Relaxed structures: Fm-3m Al(111) on Fd-3m LaMg2(111)

19 cells of Al(111) on 4 of LaMg2(111), with [2-53] along [10-1]; the film is strained by +1.0% and +1.0% in the plane and −0.6% along its normal. The learned potential PET-MAD placed the film on the substrate, for up to three pairs of terminations. DFT then relaxed up to 6 Å on each side of the interface, with the rest of the substrate held and the rest of the film rigid, and the same atoms of each slab alone.

The interface (Al114La24Mg48), relaxed in r2SCAN+rVV10:
186
Lattice="12.3869 0 0 -6.1934 10.7273 0 0 0 40.32" pbc="T T F"
Mg 1.529 2.679 6.856
Mg 4.638 2.681 6.858
Mg 7.722 2.679 6.856
Mg 10.831 2.681 6.858
Mg -0.012 5.352 6.86
Mg 6.182 5.352 6.86
Mg -1.568 8.043 6.856
Mg 1.541 8.044 6.858
Mg 4.626 8.043 6.856
Mg 7.734 8.044 6.858
Mg -3.108 10.716 6.86
Mg 3.085 10.716 6.86
La 3.082 5.359 8.648
La 9.276 5.359 8.648
La -0.014 10.722 8.648
La 6.179 10.722 8.648
Mg -0.005 3.571 9.305
Mg 6.188 3.571 9.305
Mg -3.102 8.935 9.305
Mg 3.091 8.935 9.305
La 3.091 1.791 9.857
La 9.284 1.791 9.857
La -0.006 7.154 9.857
La 6.188 7.154 9.857
Mg 0 1.788 11.78
Mg 6.193 1.788 11.78
Mg -1.548 4.47 11.78
Mg 1.548 4.47 11.78
Mg 4.645 4.47 11.78
Mg 7.742 4.47 11.78
Mg -3.097 7.152 11.78
Mg 3.097 7.152 11.78
Mg -4.645 9.833 11.78
Mg -1.548 9.833 11.78
Mg 1.548 9.833 11.78
Mg 4.645 9.833 11.78
La 3.097 1.788 13.676
La 9.29 1.788 13.676
La 0 7.152 13.676
La 6.193 7.152 13.676
Mg 0 0 14.308
Mg 6.193 0 14.308
Mg -3.097 5.364 14.308
Mg 3.097 5.364 14.308
La 0.002 3.564 14.967
La 6.198 3.564 14.977
La 3.076 8.942 14.982
La -3.086 8.955 14.975
Mg 1.604 0.923 16.772
Mg 10.816 0.888 16.787
Mg 9.294 3.518 16.778
Mg 3.114 3.568 16.794
Mg -1.552 6.278 16.797
Mg 1.487 6.287 16.771
Mg 4.666 6.296 16.76
Mg 7.698 6.28 16.751
Mg 6.2 8.909 16.762
Mg 4.654 0.926 16.881
Mg 7.762 0.882 16.886
Mg -0.025 8.934 16.894
La 0.009 3.588 19.022
La 6.333 3.638 19.201
La 3.073 8.789 19.211
La -3.208 9.036 19.191
Mg 6.19 7.168 19.436
Mg 9.443 1.756 19.458
Mg 3.06 1.943 19.46
La 9.178 5.341 19.55
La 3.082 5.463 19.546
Mg -0.125 7.05 19.46
La -6.137 10.706 19.545
La 6.191 0.021 19.839
Al 0.993 2.187 21.885
Al -1.686 3.446 21.879
Al 0.749 5.121 21.893
Al 5.485 5.602 21.887
Al 7.924 7.332 21.894
Al 5.227 8.577 21.908
Al 3.677 0.975 22.034
Al 8.313 1.73 22.035
Al 0.478 8.06 22.01
Al 10.951 0.678 22.107
Al 3.272 3.79 22.102
Al -1.772 6.306 22.078
Al -2.112 9.034 22.149
Al 5.809 2.718 22.173
Al 8.035 4.481 22.212
Al 2.989 6.918 22.201
Al 2.579 9.736 22.172
Al -4.769 10.098 22.184
Al 6.218 0.003 22.667
Al -0.644 2.109 24.338
Al 1.629 3.756 24.333
Al -0.935 4.903 24.33
Al 6.203 7.163 24.256
Al 9.457 0.403 24.417
Al 1.941 0.959 24.37
Al 4.234 2.629 24.411
Al 9.167 3.229 24.376
Al 6.482 4.386 24.417
Al 3.93 5.468 24.394
Al 8.816 6.039 24.393
Al 1.331 6.578 24.367
Al -1.264 7.725 24.402
Al 3.661 8.311 24.416
Al -3.914 8.799 24.413
Al 5.879 9.983 24.392
Al 6.902 1.618 24.537
Al 1.066 9.335 24.542
Al -1.729 10.531 24.535
Al 7.828 0.18 26.706
Al 0.331 0.745 26.706
Al 5.22 1.31 26.706
Al 10.11 1.874 26.706
Al 2.612 2.439 26.706
Al 7.502 3.003 26.706
Al 0.005 3.568 26.706
Al 4.894 4.133 26.706
Al -2.603 4.697 26.706
Al 2.286 5.262 26.706
Al 7.176 5.826 26.706
Al -0.321 6.391 26.706
Al 4.568 6.955 26.706
Al -2.929 7.52 26.706
Al 1.961 8.085 26.706
Al 6.85 8.649 26.706
Al -0.647 9.214 26.706
Al 4.242 9.778 26.706
Al -3.255 10.343 26.706
Al 11.088 0.557 28.988
Al 3.59 1.121 28.988
Al 8.48 1.686 28.988
Al 0.983 2.251 28.988
Al 5.872 2.815 28.988
Al -1.625 3.38 28.988
Al 3.264 3.944 28.988
Al 8.154 4.509 28.988
Al 0.657 5.074 28.988
Al 5.546 5.638 28.988
Al -1.951 6.203 28.988
Al 2.938 6.767 28.988
Al 7.828 7.332 28.988
Al 0.331 7.896 28.988
Al 5.22 8.461 28.988
Al -2.277 9.026 28.988
Al 2.612 9.59 28.988
Al -4.885 10.155 28.988
Al 0.005 10.719 28.988
Al 9.464 0.371 31.266
Al 1.966 0.936 31.266
Al 6.856 1.501 31.266
Al -0.641 2.065 31.266
Al 4.248 2.63 31.266
Al 9.138 3.194 31.266
Al 1.64 3.759 31.266
Al 6.53 4.324 31.266
Al -0.967 4.888 31.266
Al 3.922 5.453 31.266
Al 8.812 6.017 31.266
Al 1.314 6.582 31.266
Al 6.204 7.147 31.266
Al -1.293 7.711 31.266
Al 3.596 8.276 31.266
Al -3.901 8.84 31.266
Al 0.988 9.405 31.266
Al 5.878 9.97 31.266
Al -1.619 10.534 31.266
Al 7.839 0.184 33.57
Al 0.341 0.748 33.57
Al 5.231 1.313 33.57
Al 10.12 1.877 33.57
Al 2.623 2.442 33.57
Al 7.513 3.007 33.57
Al 0.015 3.571 33.57
Al 4.905 4.136 33.57
Al -2.592 4.7 33.57
Al 2.297 5.265 33.57
Al 7.187 5.83 33.57
Al -0.311 6.394 33.57
Al 4.579 6.959 33.57
Al -2.918 7.523 33.57
Al 1.971 8.088 33.57
Al 6.861 8.653 33.57
Al -0.637 9.217 33.57
Al 4.253 9.782 33.57
Al -3.244 10.346 33.57

The strained slab of Fm-3m Al(111) alone (Al114), relaxed in r2SCAN+rVV10:
114
Lattice="12.3869 0 0 -6.1934 10.7273 0 0 0 25.6" pbc="T T F"
Al 6.246 0.022 7.028
Al 11.136 0.587 7.028
Al 3.639 1.151 7.028
Al 8.528 1.716 7.028
Al 1.031 2.28 7.028
Al 5.92 2.845 7.028
Al -1.577 3.41 7.028
Al 3.313 3.974 7.028
Al 8.202 4.539 7.028
Al 0.705 5.103 7.028
Al 5.595 5.668 7.028
Al -1.903 6.233 7.028
Al 2.987 6.797 7.028
Al 7.876 7.362 7.028
Al 0.379 7.926 7.028
Al 5.269 8.491 7.028
Al -2.229 9.056 7.028
Al 2.661 9.62 7.028
Al -4.837 10.185 7.028
Al 9.487 0.394 9.369
Al 1.989 0.959 9.369
Al 6.879 1.523 9.369
Al -0.618 2.088 9.369
Al 4.271 2.652 9.369
Al 9.161 3.217 9.369
Al 1.663 3.782 9.369
Al 6.553 4.346 9.369
Al -0.944 4.911 9.369
Al 3.945 5.475 9.369
Al 8.835 6.04 9.369
Al 1.337 6.604 9.369
Al 6.227 7.169 9.369
Al -1.27 7.734 9.369
Al 3.619 8.298 9.369
Al -3.878 8.863 9.369
Al 1.011 9.427 9.369
Al 5.901 9.992 9.369
Al -1.596 10.557 9.369
Al 7.849 0.205 11.659
Al 0.351 0.769 11.659
Al 5.241 1.334 11.659
Al 10.13 1.899 11.659
Al 2.633 2.463 11.659
Al 7.523 3.028 11.659
Al 0.025 3.592 11.659
Al 4.915 4.157 11.659
Al -2.582 4.722 11.659
Al 2.307 5.286 11.659
Al 7.197 5.851 11.659
Al -0.301 6.415 11.659
Al 4.589 6.98 11.659
Al -2.908 7.545 11.659
Al 1.981 8.109 11.659
Al 6.871 8.674 11.659
Al -0.627 9.238 11.659
Al 4.263 9.803 11.659
Al -3.234 10.367 11.659
Al 6.219 0.017 13.941
Al 11.108 0.581 13.941
Al 3.611 1.146 13.941
Al 8.501 1.71 13.941
Al 1.003 2.275 13.941
Al 5.893 2.84 13.941
Al -1.605 3.404 13.941
Al 3.285 3.969 13.941
Al 8.175 4.533 13.941
Al 0.677 5.098 13.941
Al 5.567 5.663 13.941
Al -1.931 6.227 13.941
Al 2.959 6.792 13.941
Al 7.849 7.356 13.941
Al 0.351 7.921 13.941
Al 5.241 8.486 13.941
Al -2.256 9.05 13.941
Al 2.633 9.615 13.941
Al -4.864 10.179 13.941
Al 9.484 0.396 16.219
Al 1.987 0.961 16.219
Al 6.877 1.525 16.219
Al -0.621 2.09 16.219
Al 4.269 2.654 16.219
Al 9.158 3.219 16.219
Al 1.661 3.784 16.219
Al 6.551 4.348 16.219
Al -0.947 4.913 16.219
Al 3.943 5.477 16.219
Al 8.832 6.042 16.219
Al 1.335 6.606 16.219
Al 6.225 7.171 16.219
Al -1.273 7.736 16.219
Al 3.617 8.3 16.219
Al -3.88 8.865 16.219
Al 1.009 9.429 16.219
Al 5.899 9.994 16.219
Al -1.599 10.559 16.219
Al 7.859 0.208 18.523
Al 0.362 0.773 18.523
Al 5.252 1.337 18.523
Al 10.141 1.902 18.523
Al 2.644 2.466 18.523
Al 7.533 3.031 18.523
Al 0.036 3.596 18.523
Al 4.926 4.16 18.523
Al -2.572 4.725 18.523
Al 2.318 5.29 18.523
Al 7.207 5.854 18.523
Al -0.29 6.419 18.523
Al 4.6 6.983 18.523
Al -2.898 7.548 18.523
Al 1.992 8.113 18.523
Al 6.881 8.677 18.523
Al -0.616 9.242 18.523
Al 4.274 9.806 18.523
Al -3.224 10.371 18.523

The interface (Al114La24Mg48), relaxed in r2SCAN+rVV10:
186
Lattice="12.3869 0 0 -6.1934 10.7273 0 0 0 40.32" pbc="T T F"
La 3.088 5.355 6.835
La 9.281 5.355 6.835
La -0.009 10.718 6.835
La 6.184 10.718 6.835
Mg -0.007 3.571 7.159
Mg 6.187 3.571 7.159
Mg -3.103 8.934 7.159
Mg 3.09 8.934 7.159
La 3.099 1.789 7.929
La 9.293 1.789 7.929
La 0.002 7.153 7.929
La 6.196 7.153 7.929
Mg 0.001 1.787 9.772
Mg 6.195 1.787 9.772
Mg -1.55 4.466 9.777
Mg 1.547 4.468 9.772
Mg 4.643 4.466 9.777
Mg 7.74 4.468 9.772
Mg -3.095 7.151 9.772
Mg 3.098 7.151 9.772
Mg -4.647 9.83 9.777
Mg -1.55 9.832 9.772
Mg 1.547 9.83 9.777
Mg 4.644 9.832 9.772
La 3.097 1.788 11.656
La 9.29 1.788 11.656
La 0 7.152 11.656
La 6.193 7.152 11.656
Mg 0 0 12.288
Mg 6.193 0 12.288
Mg -3.097 5.364 12.288
Mg 3.097 5.364 12.288
La 0 3.576 12.92
La 6.193 3.576 12.92
La -3.097 8.939 12.92
La 3.097 8.939 12.92
Mg 1.548 0.894 14.817
Mg 4.645 0.894 14.817
Mg 7.742 0.894 14.817
Mg 10.838 0.894 14.817
Mg 3.097 3.576 14.817
Mg 9.29 3.576 14.817
Mg -1.548 6.258 14.817
Mg 1.548 6.258 14.817
Mg 4.645 6.258 14.817
Mg 7.742 6.258 14.817
Mg 0 8.939 14.817
Mg 6.193 8.939 14.817
La 0.03 3.569 16.631
La 6.184 3.551 16.647
La -3.097 8.957 16.638
La 3.103 8.936 16.685
Mg 3.09 1.792 17.329
Mg 9.31 1.784 17.279
Mg 6.176 7.142 17.282
Mg -0.007 7.179 17.269
La 9.272 5.372 17.82
La -0.006 0.023 18.215
La 6.169 0.034 18.173
La 3.085 5.385 18.181
Mg 9.173 0.011 19.707
Mg 1.428 2.692 19.706
Mg 7.83 2.747 19.701
Mg -1.539 2.837 19.696
Mg 4.652 2.818 19.729
Mg 6.307 5.298 19.706
Mg -0.099 5.421 19.681
Mg 7.761 7.94 19.691
Mg -1.665 7.986 19.688
Mg 1.544 7.977 19.707
Mg 4.696 8.14 19.712
Mg -3.032 10.63 19.719
Al -3.04 5.357 21.192
Al 7.359 0.85 21.918
Al -0.116 1.4 21.893
Al 4.452 4.834 21.943
Al 1.876 5.909 21.851
Al 6.428 9.351 21.875
Al -1.047 9.877 21.878
Al 9.572 2.533 22.169
Al 2.284 3.155 22.245
Al 7.014 3.741 22.196
Al -0.439 4.17 22.175
Al 6.787 6.587 22.171
Al -0.683 6.994 22.151
Al -3.291 8.216 22.175
Al 2.429 0.336 22.288
Al 4.807 1.878 22.269
Al 4.075 7.594 22.292
Al 1.562 8.842 22.282
Al 3.885 10.402 22.252
Al 9.013 1.048 24.436
Al 6.453 2.168 24.439
Al -1.077 2.708 24.414
Al 8.713 3.904 24.416
Al 1.209 4.453 24.426
Al 6.091 5.015 24.43
Al -1.424 5.546 24.402
Al 3.481 6.095 24.426
Al 8.424 6.668 24.405
Al 0.899 7.227 24.429
Al 5.796 7.835 24.445
Al -1.687 8.393 24.418
Al -4.338 9.491 24.439
Al 0.54 10.099 24.414
Al 5.487 10.644 24.411
Al 4.151 0.445 24.462
Al 1.514 1.631 24.464
Al 3.849 3.312 24.456
Al 3.174 8.952 24.504
Al 0.896 0.125 26.724
Al 5.786 0.689 26.724
Al 10.675 1.254 26.724
Al 3.178 1.819 26.724
Al 8.068 2.383 26.724
Al 0.57 2.948 26.724
Al 5.46 3.512 26.724
Al -2.038 4.077 26.724
Al 2.852 4.642 26.724
Al 7.742 5.206 26.724
Al 0.244 5.771 26.724
Al 5.134 6.335 26.724
Al -2.363 6.9 26.724
Al 2.526 7.465 26.724
Al 7.416 8.029 26.724
Al -0.082 8.594 26.724
Al 4.808 9.158 26.724
Al -2.689 9.723 26.724
Al 2.2 10.287 26.724
Al 2.526 0.313 29.006
Al 7.416 0.878 29.006
Al -0.082 1.442 29.006
Al 4.808 2.007 29.006
Al 9.698 2.571 29.006
Al 2.2 3.136 29.006
Al 7.09 3.701 29.006
Al -0.408 4.265 29.006
Al 4.482 4.83 29.006
Al -3.015 5.394 29.006
Al 1.874 5.959 29.006
Al 6.764 6.524 29.006
Al -0.734 7.088 29.006
Al 4.156 7.653 29.006
Al -3.341 8.217 29.006
Al 1.548 8.782 29.006
Al 6.438 9.347 29.006
Al -1.06 9.911 29.006
Al 3.83 10.476 29.006
Al 4.161 0.498 31.284
Al 9.051 1.062 31.284
Al 1.554 1.627 31.284
Al 6.443 2.191 31.284
Al -1.054 2.756 31.284
Al 3.835 3.321 31.284
Al 8.725 3.885 31.284
Al 1.228 4.45 31.284
Al 6.117 5.014 31.284
Al -1.38 5.579 31.284
Al 3.51 6.144 31.284
Al 8.399 6.708 31.284
Al 0.902 7.273 31.284
Al 5.791 7.837 31.284
Al -1.706 8.402 31.284
Al 3.183 8.967 31.284
Al -4.314 9.531 31.284
Al 0.576 10.096 31.284
Al 5.465 10.66 31.284
Al 0.904 0.117 33.588
Al 5.794 0.682 33.588
Al 10.684 1.246 33.588
Al 3.186 1.811 33.588
Al 8.076 2.376 33.588
Al 0.579 2.94 33.588
Al 5.468 3.505 33.588
Al -2.029 4.069 33.588
Al 2.86 4.634 33.588
Al 7.75 5.199 33.588
Al 0.253 5.763 33.588
Al 5.142 6.328 33.588
Al -2.355 6.892 33.588
Al 2.534 7.457 33.588
Al 7.424 8.022 33.588
Al -0.073 8.586 33.588
Al 4.816 9.151 33.588
Al -2.681 9.715 33.588
Al 2.208 10.28 33.588
